Relaxed point defects in SnOSr3 (R-3m)

Each is one defect in a periodic cell, named by the atoms that it adds and removes. Nearby atoms may have rearranged, and its site needn't be the most stable one. Unless it was free, the lattice is the bulk crystal's, which may come from another functional.

Sr in place of one O atom (O11Sn12Sr37, charge +4), relaxed in r2SCAN+rVV10:
60
Lattice="-7.256 -4.1893 8.9796 0 8.3785 8.9796 -7.256 4.1893 -8.9796" pbc="T T T"
Sn -7.242 4.214 -8.882
Sr -9.126 3.125 -5.965
Sr -5.354 3.14 -5.967
Sr -7.28 6.357 -6.028
Sn -7.251 4.253 -3.098
O -3.624 2.147 -1.398
O -10.862 2.153 -1.387
O -7.244 8.441 -1.424
Sr -5.388 3.428 -0.26
Sr -9.094 3.423 -0.25
Sr -1.817 3.125 0.037
Sn -10.868 6.348 0.042
Sr -10.761 0.099 0.072
Sr -3.708 0.096 0.065
Sr -12.667 3.122 0.059
Sn -3.639 6.341 0.075
Sr -7.233 6.489 0.088
O -7.24 4.265 1.343
Sr -7.189 1.967 2.07
Sr -5.38 5.244 2.835
Sr -9.112 5.256 2.804
Sr -12.769 5.262 2.972
Sr -1.735 5.267 2.974
Sn -7.25 8.357 3.048
Sr -10.842 8.458 3.008
Sr -3.663 8.456 3.004
Sr -9.069 -1.165 3.067
Sr -5.407 -1.161 3.055
Sn -3.865 2.142 3.13
Sn -10.591 2.147 3.171
O -10.853 -2.096 4.506
O -3.643 -2.087 4.506
Sr -7.418 2.311 5.029
Sr -3.755 -0.054 5.949
Sr -10.744 -0.059 5.956
Sr -12.887 3.099 5.967
Sr -1.668 3.151 6.001
Sr -7.252 6.341 5.992
Sn -3.604 6.377 5.976
Sn -10.923 6.456 5.968
Sr -9.115 9.517 6.003
Sr -5.386 9.502 6.002
Sn -7.229 -0.432 6.157
Sr -4.916 3.464 6.292
Sr -9.727 3.591 6.384
O -7.307 3.924 6.955
Sn -7.239 8.254 8.76
Sr -7.261 2.043 8.871
Sr -12.664 5.364 8.946
Sr -1.802 5.356 8.96
Sr -9.035 5.322 9.137
Sr -5.393 5.314 9.085
O -7.251 0.026 10.383
O -10.822 6.328 10.411
O -3.655 6.321 10.406
Sn -7.244 4.163 11.949
O -7.258 0.003 13.447
Sr -7.248 2.039 14.951
Sr -9.156 5.164 15.04
Sr -5.357 5.192 15.053

Sr in place of one O atom (O11Sn12Sr37, charge -2), loosely relaxed in r2SCAN+rVV10:
60
Lattice="-7.256 -4.1893 8.9796 0 8.3785 8.9796 -7.256 4.1893 -8.9796" pbc="T T T"
Sr -9.139 3.137 -6.058
Sr -7.218 6.359 -6.067
Sr -5.407 3.144 -6.009
Sn -7.244 4.22 -3.072
O -3.675 2.121 -1.464
O -10.904 2.136 -1.443
O -7.29 8.414 -1.43
Sr -9.065 3.274 -0.198
Sr -10.916 0.071 -0.001
Sr -5.396 3.159 0.012
Sr -7.249 6.339 -0.006
Sn -3.661 6.3 -0.025
Sr -5.558 9.517 0
Sn -10.803 6.257 0.181
O -7.307 4.22 1.351
Sr -7.764 2.076 2.51
Sn -3.325 1.998 2.605
Sr -5.446 5.169 2.935
Sr -1.782 5.187 2.919
Sr -9.094 5.286 2.926
Sr -3.704 8.429 2.936
Sr -10.929 8.469 2.947
Sr -9.124 -1.15 2.99
Sn -11.003 2.113 3.012
Sr -12.777 5.248 2.961
Sn -7.275 8.384 3.027
Sr -5.383 -0.967 3.061
O -3.681 10.476 4.441
Sr -5.464 2.15 4.72
Sr -1.793 3.155 5.926
Sn -10.918 6.311 5.907
Sn -3.545 6.427 5.856
Sr -9.169 9.462 5.933
Sn -7.365 -0.142 5.966
Sr -10.895 -0.046 5.974
Sr -3.538 0.008 6.017
Sr -8.929 3.103 6.033
Sr -12.755 3.225 5.973
Sr -5.425 9.503 5.97
Sr -7.265 6.311 6.054
Sr -5.107 3.806 6.962
O -7.38 4.343 7.708
Sr -9.025 -1.075 8.887
Sr -5.43 -0.979 8.937
Sr -7.306 2.092 8.921
Sr -9.284 5.243 8.891
Sr -1.898 5.254 8.944
Sr -3.643 8.346 8.853
Sn -7.344 8.436 8.851
Sr -5.791 5.507 9.368
O -7.245 0.038 10.341
O -10.959 6.323 10.368
O -3.674 6.332 10.372
Sn -7.324 4.2 12.042
O -7.271 0.016 13.431
O -3.64 6.291 13.446
Sr -9.157 5.259 14.927
Sr -7.302 2.059 14.952
Sr -5.431 5.322 14.956
Sn -7.236 4.185 17.896

Sr in place of one O atom (O11Sn12Sr37, charge +3, atomic moments summing to 0.2 μB), loosely relaxed in r2SCAN+rVV10:
60
Lattice="-7.256 -4.1893 8.9796 0 8.3785 8.9796 -7.256 4.1893 -8.9796" pbc="T T T"
Sn -7.246 4.21 -8.875
Sr -9.129 3.127 -5.971
Sr -5.354 3.14 -5.969
Sr -7.271 6.352 -6.025
Sn -7.248 4.254 -3.104
O -10.86 2.146 -1.391
O -3.628 2.143 -1.401
O -7.249 8.451 -1.425
Sr -9.092 3.43 -0.258
Sr -5.396 3.434 -0.268
Sr -12.676 3.114 0.045
Sr -1.814 3.12 0.029
Sr -10.754 0.1 0.076
Sr -3.72 0.099 0.072
Sr -7.238 6.503 0.1
O -7.241 4.275 1.294
Sr -7.205 2.009 2.115
Sr -9.089 5.248 2.825
Sr -5.395 5.233 2.843
Sr -12.759 5.247 2.967
Sr -1.738 5.254 2.97
Sn -7.25 8.385 3.041
Sr -10.832 8.456 2.995
Sr -3.672 8.454 2.992
Sr -9.063 -1.166 3.065
Sr -5.417 -1.158 3.06
Sn -3.835 2.131 3.124
Sn -10.623 2.136 3.157
O -10.855 -2.099 4.501
O -3.641 -2.092 4.502
Sr -7.379 2.276 5.094
Sr -3.779 -0.049 5.948
Sr -10.736 -0.055 5.95
Sr -12.871 3.112 5.981
Sr -1.668 3.143 6.002
Sr -7.256 6.336 5.969
Sn -10.934 6.446 5.971
Sn -3.592 6.391 5.974
Sr -9.116 9.514 5.997
Sr -5.389 9.505 5.996
Sn -7.231 -0.494 6.148
Sr -4.927 3.509 6.28
Sr -9.676 3.605 6.344
O -7.291 3.944 7.097
Sn -7.242 8.272 8.781
Sr -7.255 2.048 8.88
Sn -10.893 2.166 9.024
Sn -3.612 2.163 9.006
Sr -12.676 5.379 8.952
Sr -1.811 5.364 8.959
Sr -9.035 5.307 9.117
Sr -5.422 5.305 9.082
O -7.251 0.013 10.387
O -10.822 6.326 10.406
O -3.666 6.32 10.402
Sn -7.247 4.15 11.947
O -7.256 0.003 13.448
Sr -7.255 2.038 14.948
Sr -9.156 5.162 15.038
Sr -5.351 5.177 15.049

Sr in place of one O atom (O11Sn12Sr37, charge +1, atomic moments summing to 0.4 μB), loosely relaxed in r2SCAN+rVV10:
60
Lattice="-7.256 -4.1893 8.9796 0 8.3785 8.9796 -7.256 4.1893 -8.9796" pbc="T T T"
Sn -7.252 4.191 -8.943
Sr -9.127 3.146 -6
Sr -5.379 3.14 -6.012
Sr -7.274 6.372 -5.986
Sn -7.27 4.262 -3.1
O -10.849 2.127 -1.386
O -3.625 2.176 -1.436
O -7.262 8.463 -1.41
Sr -5.389 3.612 -0.425
Sr -9.055 3.237 -0.081
Sr -10.812 0.054 0.031
Sr -3.676 0.074 0.004
Sr -12.691 3.112 0.079
Sr -1.837 3.14 0.081
Sr -7.342 6.485 0.08
O -7.162 4.294 1.251
Sr -6.431 2.091 2.024
Sr -9.037 -1.197 2.947
Sr -9.037 5.159 2.896
Sr -5.399 5.28 2.902
Sr -5.419 -1.15 3.03
Sn -11.046 2.129 3.015
Sr -12.757 5.244 2.996
Sr -1.733 5.251 2.998
Sn -7.248 8.394 3.031
Sr -10.832 8.454 2.974
Sr -3.651 8.46 2.998
Sn -3.466 2.115 3.096
Sr -8.195 1.708 4.211
O -10.86 -2.088 4.478
O -3.632 -2.078 4.505
Sr -10.799 -0.07 5.911
Sn -3.633 6.319 5.943
Sr -3.669 -0.045 6.001
Sr -12.83 3.176 5.995
Sr -1.783 3.23 6.015
Sr -7.233 6.345 6.009
Sn -10.907 6.391 5.968
Sr -9.114 9.501 5.983
Sr -5.387 9.494 5.988
Sr -5.463 3.182 6.075
Sn -7.191 -0.229 6.316
Sr -9.332 3.555 6.414
O -7.261 4.25 7.565
Sn -7.242 8.344 8.767
Sr -7.249 2.076 8.963
Sn -3.63 2.125 8.987
Sn -10.879 2.215 9.025
Sr -12.663 5.324 8.956
Sr -5.397 5.263 8.962
Sr -1.805 5.371 8.961
Sr -8.963 5.328 9.113
O -7.262 0.045 10.425
O -10.845 6.325 10.398
O -3.634 6.33 10.389
Sn -7.236 4.186 12.01
O -7.263 0.052 13.49
Sr -7.247 2.078 14.977
Sr -9.114 5.261 15.019
Sr -5.365 5.256 15.036

Sr in place of one O atom (O11Sn12Sr37, charge -1, atomic moments summing to 1 μB), relaxed in r2SCAN+rVV10:
60
Lattice="-7.256 -4.1893 8.9796 0 8.3785 8.9796 -7.256 4.1893 -8.9796" pbc="T T T"
Sr -9.106 3.142 -6.057
Sr -7.199 6.358 -6.056
Sr -5.375 3.144 -6.008
O -3.65 2.108 -4.518
Sn -7.246 4.227 -3.068
O -3.669 2.112 -1.443
O -10.908 2.159 -1.441
O -7.279 8.424 -1.427
Sr -9.097 3.394 -0.265
Sr -10.89 0.088 0.009
Sr -5.412 3.157 0.004
Sn -3.647 6.306 -0.013
Sr -7.215 6.38 0.014
Sr -5.521 9.529 -0.013
Sn -10.834 6.315 0.2
O -7.308 4.239 1.317
Sr -7.884 2.048 2.34
Sn -3.308 2.023 2.736
Sr -5.443 5.152 2.921
Sr -9.087 5.273 2.935
Sr -3.663 8.443 2.941
Sr -9.072 -1.14 3.02
Sr -5.382 -0.987 2.999
Sn -11.022 2.114 3.038
Sr -1.792 5.164 2.962
Sr -12.779 5.253 2.978
Sn -7.261 8.386 3.019
Sr -10.909 8.485 2.983
O -3.627 -2.057 4.47
Sr -5.85 2.064 4.523
Sr -1.778 3.131 5.883
Sn -10.904 6.315 5.917
Sn -3.569 6.418 5.907
Sr -10.884 -0.047 5.99
Sr -3.591 -0.004 5.96
Sr -9.003 3.144 6.046
Sr -12.762 3.227 5.988
Sr -7.247 6.311 6.025
Sr -9.154 9.478 5.954
Sr -5.416 9.502 5.97
Sn -7.369 -0.182 6.117
Sr -5.074 3.665 6.798
O -7.305 4.297 7.665
Sn -7.332 8.397 8.793
Sr -9.045 -1.083 8.947
Sr -9.221 5.284 8.894
Sr -1.898 5.254 8.929
Sn -14.489 8.365 8.945
Sr -3.645 8.376 8.91
Sr -5.442 -0.979 8.964
Sr -7.332 2.103 8.977
Sr -5.721 5.439 9.29
O -7.241 0.048 10.371
O -10.92 6.328 10.373
O -3.671 6.326 10.379
Sn -7.302 4.207 12.032
O -7.257 0.027 13.454
Sr -7.296 2.058 14.963
Sr -9.163 5.252 14.973
Sr -5.426 5.321 14.971

Sr in place of one Sn atom (O12Sn11Sr37, charge +2, atomic moments summing to 0.5 μB), relaxed in r2SCAN+rVV10:
60
Lattice="-7.256 -4.1893 8.9796 0 8.3785 8.9796 -7.256 4.1893 -8.9796" pbc="T T T"
Sr -9.166 3.075 -6.095
Sr -7.25 6.39 -6.088
Sr -5.345 3.078 -6.048
Sr -7.376 4.111 -2.92
O -10.927 2.077 -1.41
O -3.539 2.056 -1.4
O -7.254 8.488 -1.393
Sn -7.26 0.091 -0.052
Sn -10.829 6.242 -0.056
Sr -10.947 0.008 0.009
Sr -3.566 0.009 -0.007
Sn -3.665 6.258 -0.039
Sr -5.315 3.101 0.145
Sr -9.208 3.086 0.21
Sr -7.253 6.432 0.17
O -7.253 4.194 1.413
Sr -9.095 -1.095 2.946
Sr -5.407 -1.102 2.932
Sr -12.746 5.213 2.95
Sr -1.75 5.217 2.942
Sr -10.924 8.435 2.913
Sr -3.575 8.438 2.921
Sr -7.236 2.164 3.007
Sr -9.018 5.218 3.039
Sr -5.472 5.216 3.024
Sn -10.925 2.045 3.086
Sn -3.578 2.035 3.087
Sn -7.258 8.426 3.086
O -7.247 4.195 4.496
Sn -7.264 -0.002 5.929
Sn -10.895 6.288 5.935
Sn -3.622 6.295 5.935
Sr -10.74 -0.116 5.998
Sr -3.857 -0.109 5.988
Sr -9.014 3.151 6.005
Sr -5.494 3.165 6.007
Sr -12.728 3.305 6.02
Sr -1.795 3.343 6.006
Sr -7.243 6.223 5.99
Sr -9.284 9.275 6.007
Sr -5.234 9.326 6.002
O -7.253 4.205 7.548
Sr -9.015 -1.049 8.932
Sr -5.485 -1.048 8.939
Sr -9.082 5.267 8.916
Sr -5.431 5.265 8.918
Sr -1.81 5.296 8.94
Sr -7.25 2.144 8.994
Sr -12.705 5.307 8.953
O -3.649 6.279 10.349
O -7.248 0.033 10.355
O -10.861 6.287 10.357
Sn -7.241 4.178 11.932
O -7.252 0.063 13.443
O -10.815 6.238 13.439
O -3.664 6.248 13.446
Sr -7.245 2.079 14.944
Sr -5.444 5.24 14.948
Sr -9.063 5.252 14.954
Sn -7.25 4.2 17.915

Sr in place of one Sn atom (O12Sn11Sr37, charge +4), relaxed in r2SCAN+rVV10:
60
Lattice="-7.256 -4.1893 8.9796 0 8.3785 8.9796 -7.256 4.1893 -8.9796" pbc="T T T"
Sr -9.191 3.052 -6.097
Sr -5.315 3.051 -6.099
Sr -7.257 6.418 -6.134
Sr -7.258 4.267 -2.851
O -10.898 2.082 -1.413
O -3.617 2.082 -1.413
O -7.257 8.392 -1.415
Sn -10.802 6.217 -0.072
Sn -3.711 6.221 -0.078
Sn -7.257 0.107 -0.042
Sr -9.2 3.076 0.23
Sr -5.306 3.076 0.238
Sr -7.256 6.438 0.27
O -7.256 4.186 1.461
Sr -9.095 -1.115 2.941
Sr -5.408 -1.106 2.941
Sr -12.751 5.212 2.936
Sr -1.764 5.203 2.931
Sr -10.921 8.42 2.937
Sr -3.59 8.42 2.928
Sr -7.26 2.145 3.046
Sn -10.958 2.006 3.109
Sn -3.55 2.003 3.117
Sr -9.035 5.199 3.079
Sr -5.479 5.203 3.083
Sn -7.256 8.438 3.104
O -7.258 4.181 4.525
Sn -7.258 -0.021 5.936
Sn -10.899 6.299 5.941
Sn -3.625 6.299 5.944
Sr -10.666 -0.107 5.982
Sr -3.84 -0.106 5.987
Sr -9.012 3.147 6.031
Sr -5.509 3.145 6.03
Sr -12.661 3.387 5.999
Sr -1.854 3.386 6
Sr -7.262 6.207 6.019
Sr -9.258 9.292 6.008
Sr -5.255 9.288 6.005
O -7.257 4.189 7.571
Sr -9.03 -1.06 8.921
Sr -5.474 -1.059 8.926
Sr -9.087 5.247 8.928
Sr -12.707 5.278 8.948
Sr -5.428 5.252 8.93
Sr -7.257 2.116 8.986
Sr -1.808 5.273 8.952
Sr -10.927 8.372 8.964
Sr -3.583 8.368 8.966
O -7.256 0.015 10.356
O -10.87 6.269 10.356
O -3.641 6.269 10.359
Sn -7.255 4.153 11.929
O -10.861 6.245 13.45
O -7.258 0.012 13.453
O -3.651 6.248 13.454
Sr -7.254 2.074 14.941
Sr -9.079 5.237 14.95
Sr -5.435 5.229 14.951
Sn -7.258 4.187 17.951

Sr in place of one Sn atom (O12Sn11Sr37, charge -2, atomic moments summing to 1.2 μB), relaxed in r2SCAN+rVV10:
60
Lattice="-7.256 -4.1893 8.9796 0 8.3785 8.9796 -7.256 4.1893 -8.9796" pbc="T T T"
Sr -9.172 3.09 -6.043
Sr -5.343 3.095 -6.033
Sr -7.259 6.359 -6.017
Sr -7.279 4.168 -3.133
O -10.969 2.05 -1.387
O -3.542 2.053 -1.385
O -7.254 8.477 -1.392
Sr -10.907 0.01 0.018
Sr -3.601 0.022 0.026
Sr -5.41 3.148 0.022
Sr -9.11 3.125 0.054
Sr -7.247 6.337 0.079
O -7.247 4.206 1.459
Sr -10.917 8.426 2.946
Sr -3.593 8.429 2.948
Sr -9.092 -1.094 2.962
Sr -5.42 -1.1 2.957
Sn -10.863 2.083 3.008
Sn -3.641 2.079 3.02
Sr -7.247 2.153 2.974
Sr -12.75 5.219 2.961
Sr -9.013 5.196 2.997
Sr -5.478 5.196 3.001
Sr -1.747 5.227 2.955
Sn -7.249 8.382 3.034
O -7.254 4.184 4.508
Sn -7.263 0.012 5.946
Sn -10.88 6.28 5.931
Sn -3.63 6.287 5.933
Sr -10.789 -0.091 5.992
Sr -3.741 -0.101 5.985
Sr -9.026 3.16 6.004
Sr -5.499 3.153 6.002
Sr -12.744 3.277 6.006
Sr -1.785 3.315 6.012
Sr -7.263 6.237 5.981
Sr -9.236 9.378 6.01
Sr -5.277 9.371 6.017
O -7.255 4.199 7.549
Sr -5.44 5.252 8.943
Sr -5.464 -1.052 8.976
Sr -9.049 -1.046 8.977
Sn -10.852 2.115 8.999
Sr -7.257 2.125 8.987
Sn -3.632 2.1 8.97
Sr -9.066 5.245 8.955
Sr -12.694 5.265 8.974
Sr -1.805 5.267 8.983
Sn -7.259 8.362 8.994
O -7.252 0.044 10.361
O -10.848 6.266 10.356
O -3.665 6.262 10.35
Sn -7.251 4.172 11.982
O -7.254 0.136 13.442
O -10.775 6.218 13.437
O -3.746 6.208 13.433
Sr -7.246 2.089 14.965
Sr -9.082 5.265 14.975
Sr -5.431 5.251 14.977
Sn -7.257 4.187 17.903

Sr in place of one Sn atom (O12Sn11Sr37, charge -4, atomic moments summing to 1.2 μB), relaxed in r2SCAN+rVV10:
60
Lattice="-7.256 -4.1893 8.9796 0 8.3785 8.9796 -7.256 4.1893 -8.9796" pbc="T T T"
Sr -9.147 3.074 -6.011
Sr -5.364 3.079 -6.008
Sr -7.261 6.348 -6.035
Sr -7.264 4.204 -3.13
O -10.979 2.06 -1.379
O -3.539 2.059 -1.382
O -7.256 8.478 -1.375
Sr -10.909 0.015 0.025
Sr -3.598 0.023 0.031
Sr -9.112 3.163 0.01
Sr -5.417 3.163 -0.006
Sr -7.259 6.327 0.06
O -7.256 4.202 1.429
Sr -9.09 -1.093 2.955
Sr -5.418 -1.096 2.966
Sn -10.853 2.082 2.996
Sn -3.662 2.086 2.994
Sr -7.254 2.158 2.955
Sr -12.746 5.21 2.989
Sr -9.021 5.197 2.983
Sr -5.481 5.193 2.98
Sr -1.753 5.225 2.988
Sn -7.25 8.336 3.004
Sr -10.912 8.419 2.96
Sr -3.592 8.421 2.958
O -7.255 4.194 4.498
Sn -7.254 0.015 5.946
Sn -10.872 6.268 5.928
Sn -3.637 6.262 5.928
Sr -10.764 -0.095 5.974
Sr -3.744 -0.091 5.983
Sr -12.756 3.223 6.024
Sr -9.032 3.172 5.991
Sr -5.487 3.175 5.991
Sr -1.756 3.227 6.022
Sr -7.257 6.268 5.981
Sr -9.196 9.419 6.018
Sr -5.304 9.41 6.013
O -7.256 4.206 7.538
Sr -9.06 5.254 8.948
Sr -5.449 5.261 8.948
Sr -9.056 -1.023 8.98
Sr -5.468 -1.033 8.98
Sn -10.83 2.125 9.007
Sr -7.251 2.138 8.997
Sn -3.679 2.125 9.01
Sr -12.693 5.259 8.98
Sr -1.819 5.26 8.976
Sn -7.255 8.328 9.011
O -7.257 0.056 10.367
O -10.844 6.262 10.353
O -3.663 6.264 10.356
Sn -7.25 4.176 12.02
O -7.254 0.112 13.443
O -10.774 6.221 13.433
O -3.732 6.221 13.438
Sr -7.259 2.062 14.973
Sr -9.095 5.246 14.97
Sr -5.411 5.246 14.97
Sn -7.258 4.18 17.897

Sr in place of one Sn atom (O12Sn11Sr37, charge +3, atomic moments summing to 0.3 μB), loosely relaxed in r2SCAN+rVV10:
60
Lattice="-7.256 -4.1893 8.9796 0 8.3785 8.9796 -7.256 4.1893 -8.9796" pbc="T T T"
Sr -9.194 3.059 -6.118
Sr -5.307 3.058 -6.061
Sr -7.253 6.432 -6.088
Sr -7.368 4.105 -2.869
O -10.908 2.085 -1.419
O -3.559 2.061 -1.408
O -7.256 8.467 -1.401
Sn -7.263 0.119 -0.07
Sn -10.807 6.231 -0.075
Sn -3.694 6.245 -0.071
Sr -10.935 0.01 0.001
Sr -9.211 3.087 0.235
Sr -5.31 3.096 0.175
Sr -7.254 6.438 0.195
O -7.255 4.196 1.43
Sr -9.081 -1.106 2.94
Sr -5.412 -1.101 2.935
Sr -12.749 5.234 2.937
Sr -1.755 5.231 2.934
Sr -10.928 8.43 2.917
Sr -3.57 8.427 2.917
Sr -7.244 2.162 3.023
Sr -5.477 5.216 3.042
Sn -10.94 2.03 3.094
Sn -3.562 2.019 3.093
Sr -9.022 5.22 3.052
Sn -7.26 8.444 3.095
O -7.251 4.197 4.503
Sn -7.259 -0.008 5.932
Sn -10.901 6.298 5.935
Sn -3.622 6.298 5.932
Sr -10.72 -0.116 5.983
Sr -3.857 -0.098 5.981
Sr -9.014 3.154 6.01
Sr -5.494 3.167 6.012
Sr -12.721 3.322 6.001
Sr -1.795 3.35 5.993
Sr -7.243 6.222 6
Sr -9.28 9.267 5.997
Sr -5.228 9.32 5.992
O -7.256 4.202 7.555
Sr -9.021 -1.059 8.931
Sr -5.478 -1.053 8.937
Sr -12.708 5.301 8.95
Sr -9.086 5.262 8.915
Sr -5.435 5.262 8.921
Sr -1.816 5.288 8.933
Sn -7.252 -4.178 8.983
Sr -7.256 2.128 8.975
Sr -3.58 8.383 8.962
O -7.25 0.028 10.357
O -10.863 6.285 10.358
O -3.65 6.278 10.35
Sn -7.243 4.176 11.918
O -7.252 0.091 13.433
O -10.803 6.23 13.433
O -3.661 6.251 13.444
Sr -7.249 2.084 14.943
Sr -5.437 5.246 14.949
Sr -9.063 5.248 14.954

Sr in place of one Sn atom (O12Sn11Sr37, charge +1, atomic moments summing to 0.8 μB), loosely relaxed in r2SCAN+rVV10:
60
Lattice="-7.256 -4.1893 8.9796 0 8.3785 8.9796 -7.256 4.1893 -8.9796" pbc="T T T"
Sr -7.252 6.391 -6.067
Sr -9.164 3.075 -6.027
Sr -5.339 3.076 -6.041
Sr -7.274 4.171 -3.014
O -10.983 2.045 -1.389
O -3.524 2.043 -1.39
O -7.256 8.501 -1.381
Sr -10.946 0.007 0.01
Sr -3.556 0.006 0.015
Sn -7.255 0.062 -0.039
Sn -10.842 6.256 -0.045
Sn -3.671 6.255 -0.045
Sr -9.161 3.102 0.122
Sr -5.343 3.098 0.119
Sr -7.256 6.398 0.133
O -7.254 4.191 1.437
Sr -9.084 -1.117 2.945
Sr -5.418 -1.111 2.942
Sr -12.757 5.231 2.95
Sr -1.752 5.227 2.943
Sr -10.937 8.431 2.926
Sr -3.571 8.431 2.925
Sr -7.253 2.155 3.01
Sr -9.026 5.209 3.025
Sr -5.481 5.21 3.024
Sn -10.928 2.052 3.082
Sn -3.583 2.05 3.093
Sn -7.256 8.421 3.092
O -7.256 4.194 4.498
Sn -7.256 0.001 5.926
Sn -10.888 6.286 5.933
Sn -3.627 6.287 5.935
Sr -10.693 -0.126 5.989
Sr -3.82 -0.126 5.993
Sr -9.023 3.155 6.001
Sr -5.499 3.155 6
Sr -12.724 3.361 6.006
Sr -1.798 3.359 6.009
Sr -7.261 6.238 5.981
Sr -9.288 9.33 6.004
Sr -5.229 9.323 6.005
O -7.255 4.205 7.54
Sr -9.015 -1.056 8.943
Sr -9.076 5.257 8.919
Sr -5.43 5.26 8.914
Sr -5.485 -1.059 8.954
Sr -7.253 2.144 8.984
Sr -12.702 5.302 8.96
Sr -1.801 5.302 8.973
O -7.254 0.041 10.355
O -10.853 6.274 10.355
O -3.655 6.275 10.358
Sn -7.257 4.177 11.931
O -7.258 0.093 13.438
O -10.79 6.219 13.435
O -3.728 6.215 13.436
Sr -7.256 2.089 14.949
Sr -9.065 5.246 14.956
Sr -5.452 5.244 14.962
Sn -7.253 4.194 17.916

Sr in place of one Sn atom (O12Sn11Sr37, charge -1, atomic moments summing to 1.4 μB), relaxed in r2SCAN+rVV10:
60
Lattice="-7.256 -4.1893 8.9796 0 8.3785 8.9796 -7.256 4.1893 -8.9796" pbc="T T T"
Sr -9.167 3.088 -6.037
Sr -5.345 3.081 -6.036
Sr -7.257 6.37 -6.042
Sr -7.257 4.156 -3.084
O -10.972 2.052 -1.392
O -3.539 2.052 -1.393
O -7.256 8.471 -1.392
Sr -10.922 0.006 0.016
Sn -7.257 0.029 -0.02
Sr -3.58 0.01 0.021
Sr -9.135 3.135 0.086
Sr -5.373 3.14 0.081
Sr -7.256 6.33 0.087
O -7.253 4.204 1.461
Sr -10.942 8.425 2.933
Sr -3.568 8.424 2.929
Sr -9.09 -1.104 2.953
Sr -5.418 -1.104 2.953
Sn -10.886 2.076 3.033
Sn -3.623 2.077 3.035
Sr -7.258 2.162 2.985
Sr -12.755 5.225 2.957
Sr -9.025 5.209 3.014
Sr -5.486 5.213 3.014
Sr -1.754 5.223 2.956
Sn -7.254 8.402 3.066
O -7.258 4.192 4.508
Sn -7.256 0.014 5.933
Sn -10.889 6.284 5.937
Sn -3.627 6.287 5.936
Sr -10.748 -0.106 5.994
Sr -3.752 -0.104 5.999
Sr -9.03 3.161 5.999
Sr -5.496 3.159 5.997
Sr -12.741 3.292 6.006
Sr -1.784 3.305 6.011
Sr -7.264 6.239 5.987
Sr -5.243 9.346 6
Sr -9.263 9.363 6
O -7.255 4.202 7.542
Sr -9.068 5.254 8.932
Sr -5.434 5.256 8.925
Sr -9.035 -1.042 8.964
Sr -5.469 -1.042 8.968
Sn -10.875 2.101 8.979
Sr -7.252 2.132 8.978
Sn -3.636 2.1 8.981
Sr -12.701 5.26 8.976
Sr -1.802 5.262 8.986
O -7.255 0.045 10.36
O -10.846 6.264 10.352
O -3.665 6.264 10.351
Sn -7.255 4.187 11.976
O -7.256 0.112 13.441
O -10.777 6.215 13.435
O -3.739 6.214 13.434
Sr -7.258 2.08 14.962
Sr -9.071 5.251 14.965
Sr -5.44 5.254 14.964
Sn -7.253 4.194 17.911

Sr in place of one Sn atom (O12Sn11Sr37, charge -3, atomic moments summing to 0.2 μB), relaxed in r2SCAN+rVV10:
60
Lattice="-7.256 -4.1893 8.9796 0 8.3785 8.9796 -7.256 4.1893 -8.9796" pbc="T T T"
Sr -9.183 3.106 -6.04
Sr -5.333 3.1 -6.04
Sr -7.254 6.353 -6.04
Sr -7.271 4.129 -3.128
O -10.953 2.063 -1.393
O -3.557 2.061 -1.395
O -7.251 8.471 -1.393
Sr -10.887 0.031 0.036
Sr -3.606 0.027 0.034
Sr -5.432 3.133 0.023
Sr -9.092 3.16 0.026
Sr -7.251 6.313 0.056
O -7.257 4.212 1.473
Sr -3.579 8.422 2.94
Sr -9.077 -1.102 2.963
Sr -5.43 -1.105 2.956
Sn -10.848 2.089 2.995
Sn -3.664 2.085 3
Sr -7.256 2.155 2.976
Sr -12.756 5.231 2.971
Sr -9.031 5.187 2.997
Sr -5.48 5.182 3
Sr -1.752 5.228 2.963
Sr -10.915 8.422 2.952
Sn -7.255 8.4 3.044
O -7.262 4.191 4.513
Sn -7.27 0.02 5.947
Sn -10.878 6.284 5.934
Sn -3.633 6.269 5.935
Sr -10.81 -0.086 5.965
Sr -3.742 -0.087 5.977
Sr -9.027 3.153 6.012
Sr -5.499 3.163 5.999
Sr -12.752 3.258 6.002
Sr -1.771 3.257 6.005
Sr -7.265 6.239 5.995
Sr -5.256 9.349 6.01
Sr -9.215 9.386 6.02
O -7.253 4.197 7.556
Sr -5.441 5.262 8.948
Sr -9.067 -1.016 8.97
Sr -5.451 -1.033 8.975
Sn -10.846 2.121 9.006
Sr -7.25 2.128 8.999
Sn -3.656 2.117 9.01
Sr -12.69 5.266 8.963
Sr -9.058 5.264 8.955
Sr -1.807 5.258 8.976
Sn -7.253 8.33 9.003
O -7.255 0.044 10.361
O -10.849 6.27 10.352
O -3.661 6.268 10.353
Sn -7.251 4.169 12.017
O -7.26 0.124 13.443
O -10.762 6.213 13.431
O -3.751 6.221 13.431
Sr -7.268 2.08 14.97
Sr -5.416 5.242 14.977
Sr -9.076 5.262 14.977
Sn -7.251 4.188 17.887
